Relaxed surfaces of Ba4Pt3Si20 (Pm-3n)

Miller indices refer to the conventional cell with roughly a = 10.4 Å. A slab's termination, or an adsorbate's site, needn't be the most stable one. Unless it was free, the lattice is the bulk crystal's, which may come from another functional.

A (111) slab (16 Ba, 12 Pt and 80 Si atoms), relaxed in r2SCAN with the first 44 atoms held:
108
Lattice="14.67 0 0 7.335 12.7046 0 0 0 27.0906" pbc="T T F"
Pt 12.836 5.294 11.289
Ba 16.504 5.294 11.289
Ba 11.002 8.47 11.289
Pt 18.337 8.47 11.289
Pt 12.836 11.646 11.289
Ba 16.504 11.646 11.289
Si 6.461 1.092 11.634
Si 10.494 5.049 11.634
Si 5.05 6.563 11.634
Si 4.634 2.676 11.684
Si 10.036 2.676 11.684
Si 7.335 7.353 11.684
Si 15.544 2.134 12.371
Si 8.746 10.881 12.371
Si 19.72 12.395 12.371
Si 14.67 8.47 12.473
Ba 7.335 4.235 12.786
Si 0 0 13.1
Si 13.796 6.336 13.202
Si 16.955 8.78 13.202
Si 13.259 10.294 13.202
Si 7.335 1.116 13.889
Si 9.62 1.906 13.938
Si 4.176 3.42 13.938
Si 4.634 5.794 13.889
Si 10.036 5.794 13.889
Si 8.209 7.378 13.938
Ba 3.667 0 14.284
Pt 11.002 0 14.284
Pt 1.834 3.176 14.284
Ba 12.836 3.176 14.284
Ba 5.501 9.528 14.284
Pt 9.169 9.528 14.284
Si 15.544 5.327 14.629
Si 11.511 9.284 14.629
Si 16.955 10.798 14.629
Si 11.969 6.91 14.678
Si 17.371 6.91 14.678
Si 14.67 11.588 14.678
Si 5.924 2.411 15.366
Si 9.62 3.925 15.366
Si 6.461 6.369 15.366
Si 0 0 15.468
Ba 14.67 8.47 15.781
Si 17.015 6.237 7.959
Si 11.56 7.558 7.96
Si 15.436 11.624 7.955
Si 17.174 10.133 8.248
Si 14.855 5.476 8.256
Si 11.982 9.807 8.252
Ba 5.263 0.846 8.407
Pt 8.841 1.077 8.36
Ba 11.305 4.14 8.41
Pt 3.841 4.513 8.359
Pt 9.318 7.122 8.359
Ba 5.434 7.719 8.407
Si 11.109 0.756 8.731
Si 2.434 2.705 8.739
Si 8.458 9.244 8.736
Si 14.831 3.235 8.804
Si 10.053 10.95 8.799
Si 19.132 11.227 8.787
Si 7.336 4.232 9.346
Si 13.27 6.713 9.425
Si 16.896 8.142 9.421
Si 13.847 10.568 9.419
Ba 7.334 12.702 9.37
Si 14.67 8.475 10.099
Si 8.137 2.176 10.26
Si 5.151 4.566 10.255
Si 8.715 5.958 10.255
Si 11.932 1.5 10.882
Si 2.669 1.617 10.887
Si 13.783 3.099 10.944
Si 7.396 9.583 10.885
Si 19.759 10.391 10.936
Si 10.461 11.92 10.943
Si 7.337 4.242 15.939
Si 12.45 0.419 16.148
Si 1.489 1.725 16.157
Si 8.116 10.585 16.162
Si 13.634 11.547 16.848
Si 14.722 5.423 16.932
Si 11.91 9.918 16.914
Si 17.293 10.095 16.916
Si 12.38 6.059 16.972
Si 17.894 7.735 16.991
Ba 9.339 0.928 17.293
Si 14.651 3.108 17.308
Pt 10.903 4.176 17.289
Ba 3.456 4.26 17.349
Pt 5.591 7.389 17.276
Ba 9.26 7.6 17.344
Si 19.342 11.158 17.349
Pt 5.592 1.113 17.425
Si 10.023 11.243 17.377
Si 3.211 0.764 17.527
Si 12.473 2.436 17.479
Si 6.354 9.598 17.497
Si 6.649 3.083 18.013
Si 6.61 5.479 18.049
Si 8.735 4.241 18.072
Si 16.113 6.763 18.348
Si 12.451 8.07 18.327
Si 15.35 10.638 18.382
Ba 14.671 0.023 18.845
Si 14.65 8.456 18.917
Si 13.787 12.331 19.151

A (111) slab (16 Ba, 12 Pt and 80 Si atoms), relaxed in r2SCAN with the first 45 atoms held:
108
Lattice="14.67 0 0 7.335 12.7046 0 0 0 28.4043" pbc="T T F"
Si 2.701 1.559 12.31
Si 11.969 1.559 12.31
Si 7.335 9.586 12.31
Si 13.796 3.143 12.36
Si 19.72 10.376 12.36
Si 10.494 11.89 12.36
Pt 12.836 5.294 12.705
Ba 16.504 5.294 12.705
Ba 11.002 8.47 12.705
Pt 18.337 8.47 12.705
Pt 12.836 11.646 12.705
Ba 16.504 11.646 12.705
Si 6.461 1.092 13.05
Si 4.634 2.676 13.1
Si 10.036 2.676 13.1
Si 10.494 5.049 13.05
Si 5.05 6.563 13.05
Si 7.335 7.353 13.1
Si 15.544 2.134 13.787
Si 8.746 10.881 13.787
Si 19.72 12.395 13.787
Si 14.67 8.47 13.889
Ba 7.335 4.235 14.202
Si 0 0 14.515
Si 13.796 6.336 14.617
Si 16.955 8.78 14.617
Si 13.259 10.294 14.617
Si 7.335 1.116 15.305
Si 4.634 5.794 15.305
Si 10.036 5.794 15.305
Si 9.62 1.906 15.354
Si 4.176 3.42 15.354
Si 8.209 7.378 15.354
Ba 3.667 0 15.699
Pt 11.002 0 15.699
Pt 1.834 3.176 15.699
Ba 12.836 3.176 15.699
Ba 5.501 9.528 15.699
Pt 9.169 9.528 15.699
Si 15.544 5.327 16.045
Si 11.511 9.284 16.045
Si 16.955 10.798 16.045
Si 11.969 6.91 16.094
Si 17.371 6.91 16.094
Si 14.67 11.588 16.094
Ba 14.67 8.47 8.13
Si 0 0 8.2
Si 2.26 0.334 8.64
Si 13.251 1.79 8.64
Si 6.494 10.58 8.64
Si 16.998 6.224 9.442
Si 11.561 7.577 9.442
Si 15.451 11.609 9.442
Si 14.864 5.394 9.633
Si 11.909 9.839 9.633
Si 17.236 10.176 9.633
Ba 5.444 1.082 9.785
Ba 11.011 4.173 9.785
Ba 5.55 7.449 9.785
Pt 9.171 0.932 9.907
Pt 3.557 4.296 9.907
Pt 9.277 7.476 9.907
Si 11.54 0.823 10.042
Si 2.278 2.299 10.042
Si 8.187 9.583 10.042
Si 14.664 3.083 10.064
Si 10.008 11.168 10.064
Si 19.338 11.158 10.064
Si 7.335 4.235 10.798
Si 13.285 6.679 10.828
Si 16.914 8.165 10.828
Si 13.812 10.565 10.828
Ba 0 0 11.289
Si 14.67 8.47 11.537
Si 8.191 2.161 11.606
Si 5.111 4.531 11.606
Si 8.703 6.013 11.606
Si 5.959 2.475 16.782
Si 9.547 3.923 16.782
Si 6.499 6.307 16.782
Si 0 0 16.896
Ba 14.67 8.47 17.122
Si 12.434 0.348 17.569
Si 1.419 1.762 17.569
Si 7.335 4.235 17.606
Si 8.152 10.594 17.569
Si 14.693 5.386 18.331
Si 11.987 9.991 18.331
Si 17.329 10.032 18.331
Si 12.397 6.154 18.374
Si 17.812 7.659 18.374
Si 13.801 11.596 18.374
Pt 5.429 1.023 18.506
Pt 11.07 4.19 18.506
Pt 5.506 7.492 18.506
Ba 9.211 0.985 18.673
Si 14.537 3.067 18.724
Ba 3.582 4.235 18.673
Ba 9.211 7.485 18.673
Si 19.416 11.056 18.724
Si 10.057 11.287 18.724
Si 3.16 0.817 18.942
Si 12.382 2.328 18.942
Si 6.462 9.559 18.942
Si 16.09 6.693 19.761
Si 12.422 8.129 19.761
Si 15.499 10.587 19.761
Si 14.67 8.47 20.217

A (110) slab (16 Ba, 12 Pt and 80 Si atoms), relaxed in r2SCAN with the first 46 atoms held:
108
Lattice="10.3732 0 0 0 14.67 0 0 0 30.47" pbc="T T F"
Si 1.91 0 12.534
Si 8.464 0 12.534
Si 3.277 7.335 12.534
Si 7.096 7.335 12.534
Si 1.236 2.285 12.95
Si 9.137 2.285 12.95
Si 3.951 5.05 12.95
Si 6.423 5.05 12.95
Ba 5.187 1.834 13.401
Ba 0 5.501 13.401
Pt 0 9.169 13.401
Pt 5.187 12.836 13.401
Si 5.187 10.494 13.824
Si 0 11.511 13.824
Si 1.955 8.209 14.361
Si 8.418 8.209 14.361
Si 3.231 13.796 14.361
Si 7.142 13.796 14.361
Ba 0 0 15.235
Si 1.91 2.701 15.235
Si 8.464 2.701 15.235
Si 3.277 4.634 15.235
Si 7.096 4.634 15.235
Ba 5.187 7.335 15.235
Si 3.277 10.036 15.235
Si 7.096 10.036 15.235
Si 1.91 11.969 15.235
Si 8.464 11.969 15.235
Si 3.231 0.874 16.109
Si 7.142 0.874 16.109
Si 1.955 6.461 16.109
Si 8.418 6.461 16.109
Si 0 3.159 16.646
Si 5.187 4.176 16.646
Pt 5.187 1.834 17.069
Pt 0 5.501 17.069
Ba 0 9.169 17.069
Ba 5.187 12.836 17.069
Si 3.951 9.62 17.52
Si 6.423 9.62 17.52
Si 1.236 12.385 17.52
Si 9.137 12.385 17.52
Si 1.91 0 17.936
Si 8.464 0 17.936
Si 3.277 7.335 17.936
Si 7.096 7.335 17.936
Ba 0.17 7.363 7.859
Ba 5.356 14.642 7.859
Si 8.7 10.125 8.087
Si 3.513 11.88 8.087
Si 3.354 7.741 8.644
Si 2.511 9.875 8.575
Si 7.698 12.13 8.575
Si 8.541 14.264 8.644
Si 7.134 8.712 9.093
Si 1.947 13.293 9.093
Si 0.317 10.36 9.433
Si 5.503 11.645 9.433
Pt 4.951 9.325 9.68
Pt 10.138 12.679 9.68
Ba 0.136 1.821 9.853
Ba 5.323 5.514 9.853
Si 3.968 2.228 10.258
Si 6.288 2.267 10.325
Si 1.101 5.068 10.325
Si 9.154 5.107 10.258
Si 7.128 0.077 10.584
Si 1.942 7.258 10.584
Si 8.492 7.413 10.592
Si 3.305 14.592 10.592
Si 0.103 8.68 11.1
Si 5.29 13.325 11.1
Pt 2.588 3.673 11.497
Pt 7.775 3.662 11.497
Ba 7.83 10.891 11.742
Ba 2.644 11.114 11.742
Si 5.151 8.74 12
Si 10.338 13.265 12
Si 0.022 1.395 18.459
Si 5.208 5.94 18.459
Ba 2.556 3.683 18.751
Ba 7.742 3.652 18.751
Pt 2.599 11.004 18.977
Pt 7.785 11.001 18.977
Si 5.108 1.359 19.371
Si 10.295 5.976 19.371
Si 7.074 0.09 19.885
Si 1.888 7.245 19.885
Si 8.471 7.406 19.873
Si 3.284 14.599 19.873
Si 9.257 9.586 20.127
Si 4.071 12.419 20.127
Si 1.216 9.538 20.172
Si 6.403 12.467 20.172
Pt 0.179 2.067 20.735
Pt 5.366 5.268 20.735
Ba 4.963 9.199 20.735
Ba 10.149 12.806 20.735
Si 4.844 2.96 21.141
Si 10.03 4.375 21.141
Si 8.415 1.436 21.323
Si 3.229 5.899 21.323
Si 1.778 0.461 21.64
Si 6.965 6.874 21.64
Si 2.724 2.461 22.06
Si 7.911 4.874 22.06
Si 6.864 2.873 22.266
Si 1.677 4.462 22.266

A (210) slab (24 Ba, 18 Pt and 120 Si atoms), relaxed in r2SCAN with the first 65 atoms held:
162
Lattice="10.3732 0 0 0 23.1952 0 0 0 29.7171" pbc="T T F"
Si 5.187 0.018 12.308
Si 3.277 21.73 12.296
Si 7.096 21.73 12.296
Ba 2.593 2.32 12.539
Ba 7.78 2.32 12.539
Ba 0 8.118 12.539
Ba 0 13.917 12.539
Ba 0 19.716 12.539
Si 5.187 4.621 12.77
Si 3.277 6.105 12.782
Si 7.096 6.105 12.782
Si 3.951 8.404 13.11
Si 6.423 8.404 13.11
Si 1.91 16.479 13.393
Si 8.464 16.479 13.393
Si 3.231 14.47 13.645
Si 7.142 14.47 13.645
Pt 0 0 13.699
Si 0 4.299 13.735
Ba 5.187 11.598 13.699
Si 1.236 11.027 13.984
Si 9.137 11.027 13.984
Si 3.277 18.314 14.005
Si 7.096 18.314 14.005
Si 1.955 21.981 14.306
Si 8.418 21.981 14.306
Si 5.187 1.124 14.519
Si 1.91 5.493 14.616
Si 8.464 5.493 14.616
Si 0 2.088 14.841
Pt 5.187 3.479 14.859
Pt 2.593 9.278 14.859
Pt 7.78 9.278 14.859
Pt 5.187 15.077 14.859
Si 0 16.468 14.877
Ba 5.187 20.876 14.859
Si 1.91 13.063 15.101
Si 8.464 13.063 15.101
Si 5.187 17.433 15.198
Si 1.955 19.77 15.411
Si 8.418 19.77 15.411
Si 3.277 0.243 15.713
Si 7.096 0.243 15.713
Si 1.236 7.529 15.733
Si 9.137 7.529 15.733
Ba 5.187 6.959 16.018
Si 0 14.257 15.982
Pt 0 18.556 16.018
Si 3.231 4.086 16.073
Si 7.142 4.086 16.073
Si 1.91 2.077 16.324
Si 8.464 2.077 16.324
Si 3.951 10.152 16.607
Si 6.423 10.152 16.607
Si 3.277 12.452 16.936
Si 7.096 12.452 16.936
Si 5.187 13.935 16.947
Ba 0 4.639 17.178
Ba 0 10.438 17.178
Ba 2.593 16.237 17.178
Ba 7.78 16.237 17.178
Ba 0 22.035 17.178
Si 5.187 18.538 17.409
Si 3.277 20.022 17.421
Si 7.096 20.022 17.421
Ba 0 0.069 7.901
Si 3.214 15.387 8.044
Si 7.16 15.387 8.044
Ba 0 17.084 8.09
Si 5.187 14.379 8.636
Si 3.983 17.502 8.58
Si 6.39 17.502 8.58
Si 2 2.503 9.144
Si 8.373 2.503 9.144
Ba 5.187 20.866 9.148
Si 3.248 0.578 9.188
Si 7.125 0.578 9.188
Pt 0 9.25 9.183
Si 0 13.488 9.156
Si 1.16 20.292 9.449
Si 9.213 20.292 9.449
Si 3.161 4.401 9.63
Si 7.212 4.401 9.63
Ba 5.187 7.145 9.589
Si 1.925 8.074 9.647
Si 8.448 8.074 9.647
Si 1.876 14.73 9.915
Si 8.498 14.73 9.915
Pt 2.606 18.573 10.097
Pt 7.767 18.573 10.097
Si 0 11.363 10.231
Pt 5.187 1.227 10.301
Si 0 2.476 10.324
Si 5.187 10.582 10.259
Pt 5.187 12.859 10.358
Si 1.857 22.324 10.483
Si 8.516 22.324 10.483
Si 5.187 3.63 10.556
Si 1.887 5.966 10.821
Si 8.487 5.966 10.821
Si 3.243 9.474 11.107
Si 7.13 9.474 11.107
Si 1.277 16.815 11.077
Si 9.097 16.815 11.077
Si 0 0.319 11.371
Pt 0 4.637 11.391
Si 3.163 13.372 11.44
Si 7.21 13.372 11.44
Ba 5.187 16.258 11.504
Si 1.902 11.326 11.699
Si 8.471 11.326 11.699
Si 3.916 19.414 11.929
Si 6.457 19.414 11.929
Si 3.904 22.317 17.801
Si 6.469 22.317 17.801
Ba 5.187 2.157 17.945
Si 1.902 7.215 17.99
Si 8.471 7.215 17.99
Si 3.123 5.141 18.298
Si 7.25 5.141 18.298
Pt 0 13.892 18.337
Si 0 18.241 18.348
Si 3.266 9.046 18.604
Si 7.108 9.046 18.604
Si 1.288 1.748 18.661
Si 9.085 1.748 18.661
Si 1.901 12.562 18.931
Si 8.472 12.562 18.931
Si 5.187 14.938 19.177
Si 1.83 19.465 19.243
Si 8.543 19.465 19.243
Pt 5.187 5.556 19.319
Si 0 16.057 19.406
Pt 5.187 17.325 19.408
Si 0 7.234 19.46
Si 5.187 7.885 19.47
Pt 2.636 0.043 19.626
Pt 7.737 0.043 19.626
Si 1.867 3.8 19.854
Si 8.506 3.8 19.854
Ba 5.187 11.46 19.932
Si 1.941 10.435 20.097
Si 8.432 10.435 20.097
Si 3.135 14.196 20.068
Si 7.239 14.196 20.068
Si 1.185 21.521 20.256
Si 9.189 21.521 20.256
Si 3.218 17.965 20.426
Si 7.156 17.965 20.426
Si 0 5.045 20.616
Pt 0 9.279 20.556
Si 1.972 16.066 20.62
Si 8.401 16.066 20.62
Ba 5.187 20.982 20.621
Si 5.187 3.734 20.848
Si 4 1.413 21
Si 6.373 1.413 21
Ba 2.612 6.808 21.432
Ba 7.761 6.808 21.432
Ba 0 1.44 21.658
Si 3.078 3.404 21.933
Si 7.295 3.404 21.933

A (211) slab (24 Ba, 18 Pt and 120 Si atoms), relaxed in r2SCAN with the first 54 atoms held:
162
Lattice="14.67 0 0 0 17.967 0 0 0 27.9999" pbc="T T F"
Si 12.385 8.568 12.135
Si 2.285 17.552 12.135
Si 0 0.313 12.445
Pt 3.667 1.497 12.445
Ba 11.002 1.497 12.445
Si 0 2.681 12.445
Ba 0 5.989 12.445
Si 0 9.297 12.445
Ba 3.667 10.481 12.445
Pt 11.002 10.481 12.445
Si 0 11.665 12.445
Ba 0 14.972 12.445
Si 2.285 3.41 12.755
Si 12.385 12.393 12.755
Si 11.511 4.837 13.259
Si 3.159 13.82 13.259
Ba 5.501 4.492 13.504
Pt 9.169 4.492 13.504
Si 6.461 7.831 13.537
Pt 5.501 13.475 13.504
Ba 9.169 13.475 13.504
Si 8.209 16.815 13.537
Si 7.335 1.103 13.561
Si 7.335 10.086 13.561
Si 2.701 7.092 14.004
Si 11.969 7.092 14.004
Si 2.701 16.075 14.004
Si 11.969 16.075 14.004
Si 13.259 3.41 14.269
Si 1.411 12.393 14.269
Si 5.05 1.152 14.351
Si 9.62 10.135 14.351
Si 8.209 6.404 14.546
Si 6.461 15.388 14.546
Si 0.874 8.568 14.579
Si 13.796 17.552 14.579
Si 2.285 4.837 14.773
Si 12.385 13.82 14.773
Si 8.746 2.579 14.856
Si 5.924 11.563 14.856
Si 4.634 7.881 15.12
Si 10.036 7.881 15.12
Si 4.634 16.864 15.12
Si 10.036 16.864 15.12
Ba 1.834 1.497 15.621
Pt 12.836 1.497 15.621
Si 0 4.886 15.563
Si 13.796 7.141 15.588
Pt 1.834 10.481 15.621
Ba 12.836 10.481 15.621
Si 0 13.87 15.563
Si 0.874 16.124 15.588
Si 10.494 1.152 15.865
Si 4.176 10.135 15.865
Ba 7.275 3.006 8.023
Ba 7.395 11.989 8.023
Si 9.802 5.836 8.196
Si 4.868 14.819 8.196
Ba 3.843 7.354 8.427
Pt 11.096 7.737 8.392
Ba 10.827 16.338 8.427
Pt 3.574 16.72 8.392
Si 7.53 6.281 8.45
Si 7.14 15.264 8.45
Si 5.07 0.48 8.677
Si 9.6 9.464 8.677
Si 7.456 8.562 8.755
Si 7.214 17.546 8.755
Si 10.462 1.817 8.927
Si 4.208 10.8 8.927
Si 0.831 4.835 9.332
Si 13.839 13.819 9.332
Pt 12.694 1.435 9.446
Ba 1.843 1.608 9.379
Si 0.031 7.033 9.377
Pt 1.976 10.418 9.446
Ba 12.827 10.592 9.379
Si 14.639 16.017 9.377
Si 4.6 4.098 9.69
Si 10.07 13.082 9.69
Si 10.007 4.04 9.785
Si 4.663 13.024 9.785
Si 8.801 0.588 10.122
Si 5.869 9.572 10.122
Si 12.465 7.118 10.152
Si 2.205 16.102 10.152
Si 13.763 3.385 10.282
Si 0.907 12.368 10.282
Si 6.43 5.46 10.382
Si 8.24 14.443 10.382
Si 5.06 1.914 10.58
Si 1.414 8.501 10.62
Si 9.61 10.897 10.58
Si 13.256 17.485 10.62
Si 11.953 4.846 10.887
Si 2.69 4.881 10.857
Si 2.717 13.829 10.887
Si 11.98 13.865 10.857
Pt 5.579 7.506 11.308
Pt 9.091 16.489 11.308
Si 7.315 1.953 11.366
Si 8.192 4.128 11.36
Si 7.355 10.937 11.366
Si 6.478 13.111 11.36
Ba 9.227 7.463 11.49
Ba 5.443 16.446 11.49
Si 3.249 7.113 11.648
Si 11.421 16.096 11.648
Si 5.116 2.572 16.404
Si 9.554 11.556 16.404
Ba 10.934 4.585 16.527
Ba 3.736 13.569 16.527
Ba 7.336 0.031 16.628
Pt 3.764 4.522 16.577
Ba 7.334 9.014 16.628
Pt 10.906 13.505 16.577
Si 7.403 3.306 16.712
Si 7.452 5.678 16.71
Si 7.267 12.289 16.712
Si 7.218 14.662 16.71
Si 5.172 6.39 16.931
Si 9.498 15.374 16.931
Si 10.602 7.863 17.522
Si 4.068 16.847 17.522
Si 13.817 1.877 17.755
Si 14.605 4.114 17.818
Ba 1.855 7.469 17.792
Pt 12.946 7.517 17.787
Si 0.852 10.861 17.755
Si 0.065 13.097 17.818
Pt 1.724 16.5 17.787
Ba 12.815 16.453 17.792
Si 2.246 3.933 18.182
Si 12.424 12.917 18.182
Si 10.024 1.006 18.258
Si 4.642 1.09 18.313
Si 4.646 9.989 18.258
Si 10.028 10.073 18.313
Si 8.824 6.508 18.533
Si 5.846 15.491 18.533
Si 0.892 0.509 18.651
Si 13.778 9.492 18.651
Si 8.214 2.493 18.849
Si 6.456 11.476 18.849
Si 13.101 5.546 18.947
Si 1.569 14.53 18.947
Si 11.901 2.185 19.022
Si 5.085 7.736 18.998
Si 2.769 11.169 19.022
Si 9.585 16.72 18.998
Si 2.606 1.922 19.201
Si 12.063 10.906 19.201
Ba 5.48 4.39 19.648
Pt 9.173 4.494 19.614
Si 7.341 7.973 19.603
Ba 9.19 13.374 19.648
Pt 5.497 13.477 19.614
Si 7.329 16.956 19.603
Si 6.503 1.127 19.808
Si 8.167 10.111 19.808
Si 11.438 4.231 19.934
Si 3.232 13.214 19.934

A (100) slab (8 Ba, 6 Pt and 40 Si atoms), relaxed in r2SCAN with the first 21 atoms held:
54
Lattice="10.3732 0 0 0 10.3732 0 0 0 24.9371" pbc="T T F"
Si 0 3.231 10.614
Si 0 7.142 10.614
Ba 0 0 11.851
Si 3.231 1.236 11.851
Si 7.142 1.236 11.851
Pt 5.187 2.593 11.851
Ba 2.593 5.187 11.851
Ba 7.78 5.187 11.851
Pt 5.187 7.78 11.851
Si 3.231 9.137 11.851
Si 7.142 9.137 11.851
Si 0 3.231 13.087
Si 0 7.142 13.087
Si 1.91 1.91 13.76
Si 8.464 1.91 13.76
Si 5.187 3.951 13.806
Si 5.187 6.423 13.806
Si 1.91 8.464 13.76
Si 8.464 8.464 13.76
Ba 5.187 0 14.444
Pt 0 5.187 14.444
Si 2.091 5.187 8.391
Si 8.282 5.187 8.391
Si 3.353 3.275 8.598
Si 7.021 3.275 8.598
Si 3.353 7.099 8.598
Si 7.021 7.099 8.598
Si 1.144 0 8.782
Si 9.229 0 8.782
Ba 5.187 0 9.142
Pt 0 5.187 9.35
Si 1.938 1.92 9.917
Si 8.436 1.92 9.917
Si 5.187 3.954 9.905
Si 5.187 6.419 9.905
Si 1.938 8.453 9.917
Si 8.436 8.453 9.917
Si 1.288 0 15.121
Si 9.085 0 15.121
Si 3.356 3.225 15.127
Si 7.017 3.225 15.127
Si 3.356 7.148 15.127
Si 7.017 7.148 15.127
Si 2.053 5.187 15.491
Si 8.32 5.187 15.491
Ba 0 2.587 16.772
Ba 0 7.786 16.772
Pt 2.671 0 16.987
Pt 7.702 0 16.987
Si 4.003 1.905 17.05
Si 6.37 1.905 17.05
Si 4.003 8.468 17.05
Si 6.37 8.468 17.05
Ba 5.187 5.187 17.202

A (221) slab (24 Ba, 18 Pt and 120 Si atoms), relaxed in r2SCAN with the first 66 atoms held:
162
Lattice="14.67 0 0 7.335 22.0049 0 0 0 27.2522" pbc="T T F"
Ba 3.667 3.667 11.586
Pt 11.002 3.667 11.586
Si 9.62 7.739 11.559
Si 16.955 21.601 11.613
Si 10.036 15.315 11.814
Si 19.304 15.315 11.814
Si 5.924 6.282 11.971
Si 17.829 11.755 12.051
Si 7.335 8.235 12.175
Si 6.461 13.777 12.197
Si 7.335 2.701 12.269
Si 13.796 19.25 12.278
Si 9.62 1.927 12.437
Pt 1.834 0.611 12.45
Ba 12.836 0.611 12.45
Si 12.385 10.298 12.463
Pt 5.501 11.614 12.45
Ba 9.169 11.614 12.45
Ba 7.335 17.115 12.45
Si 14.67 9.524 12.631
Si 15.544 14.98 12.622
Si 14.67 3.99 12.725
Si 8.209 20.453 12.703
Si 4.176 0.47 12.849
Si 16.081 5.943 12.929
Si 10.036 18.915 13.087
Si 19.304 18.915 13.087
Si 12.385 4.486 13.341
Ba 3.667 8.557 13.314
Pt 11.002 8.557 13.314
Si 12.385 12.629 13.288
Si 11.969 20.204 13.542
Si 17.371 20.204 13.542
Si 16.081 11.172 13.7
Si 18.846 16.645 13.78
Si 14.67 13.125 13.904
Si 15.544 18.667 13.926
Si 0.874 2.135 14.007
Si 14.67 7.591 13.998
Ba 7.335 0 14.179
Pt 5.501 5.501 14.179
Ba 9.169 5.501 14.179
Si 12.385 6.817 14.166
Si 9.62 15.188 14.192
Ba 12.836 16.504 14.179
Pt 16.504 16.504 14.179
Si 6.461 3.338 14.432
Si 7.335 14.414 14.36
Si 21.131 19.87 14.351
Si 7.335 8.88 14.454
Si 3.159 5.36 14.578
Si 5.924 10.833 14.658
Si 4.634 1.8 14.815
Si 10.036 1.8 14.815
Pt 11.002 13.447 15.043
Ba 18.337 13.447 15.043
Si 9.62 17.519 15.016
Si 9.62 9.376 15.07
Si 2.701 3.09 15.271
Si 11.969 3.09 15.271
Si 5.924 16.062 15.428
Si 17.829 21.535 15.509
Si 7.335 18.015 15.633
Si 13.796 1.552 15.655
Si 6.461 7.025 15.735
Si 7.335 12.481 15.727
Si 2.793 4.021 8.206
Si 4.711 5.27 8.524
Si 3.162 1.786 8.613
Ba 7.413 7.272 8.768
Si 12.36 0.653 9.045
Si 6.29 3.665 8.976
Pt 5.411 1.519 9.133
Pt 8.816 12.846 9.056
Ba 9.2 1.906 9.169
Si 8.111 10.682 9.285
Ba 5.215 12.913 9.256
Si 15.836 5.041 9.41
Si 7.313 16.319 9.398
Si 8.755 18.149 9.482
Si 21.828 21.891 9.452
Si 11.078 12.79 9.568
Si 9.931 9.211 9.718
Si 4.711 9.103 9.784
Si 19.733 16.72 9.909
Ba 10.98 20.65 9.928
Si 12.48 2.789 10.015
Si 17.514 10.521 10.02
Pt 18.465 20.924 9.998
Si 1.452 1.379 10.223
Si 11.679 10.664 10.236
Si 4.263 6.833 10.274
Ba 14.724 12.295 10.368
Si 14.717 3.291 10.451
Si 7.32 19.78 10.521
Si 8.145 14.452 10.572
Si 16.017 8.918 10.742
Si 19.698 19.018 10.694
Ba 12.906 6.733 10.766
Pt 16.606 6.714 10.787
Ba 16.521 17.71 10.755
Si 7.318 4.642 10.935
Si 9.579 5.381 10.868
Si 6.501 10.07 10.947
Pt 12.861 17.611 10.928
Si 14.705 21.055 10.945
Si 13.895 15.535 10.955
Si 10.494 17.564 11.112
Si 5.987 0.957 11.286
Si 17.364 14.017 11.415
Si 12.011 14.06 11.396
Ba 9.276 21.373 15.556
Ba 14.673 4.821 15.832
Pt 16.554 10.257 15.825
Si 9.595 11.725 15.782
Si 12.451 20.004 15.93
Pt 20.208 21.383 15.886
Ba 12.869 10.448 16
Si 8.169 2.658 16.072
Si 14.743 19.329 16.125
Si 15.586 8.11 16.199
Si 14.714 13.792 16.191
Si 4.233 10.237 16.318
Si 16.166 15.677 16.391
Si 2.72 6.585 16.635
Si 12.033 6.7 16.59
Si 12.47 14.39 16.598
Si 5.037 0.368 16.802
Si 9.942 7.778 16.764
Ba 18.254 18.447 16.842
Si 4.632 7.971 16.881
Pt 10.905 18.383 16.913
Si 11.49 4.454 17.249
Si 15.857 11.987 17.159
Si 14.611 17.225 17.19
Si 16.082 21.023 17.179
Si 8.176 6.396 17.308
Si 7.306 0.888 17.374
Pt 9.13 4.284 17.42
Si 12.422 16.602 17.433
Si 6.804 20.211 17.465
Si 2.22 2.802 17.63
Ba 5.456 4.151 17.577
Si 6.19 13.466 17.631
Ba 9.215 15.298 17.574
Pt 5.545 15.723 17.702
Si 13.887 7.59 17.813
Ba 7.365 9.763 17.842
Si 14.572 2.269 17.853
Si 17.955 15.17 17.963
Si 6.808 17.786 17.961
Si 8.864 19.036 18.036
Si 4.676 11.79 18.074
Pt 3.029 0.525 18.183
Ba 11.03 1.345 18.238
Si 11.205 20.266 18.359
Si 2.278 5.103 18.486
Si 17.428 12.986 18.48
Si 0.535 0.128 18.665
Si 14.697 5.633 18.804
Si 13.18 3.875 18.911
Si 9.383 20.813 19.809
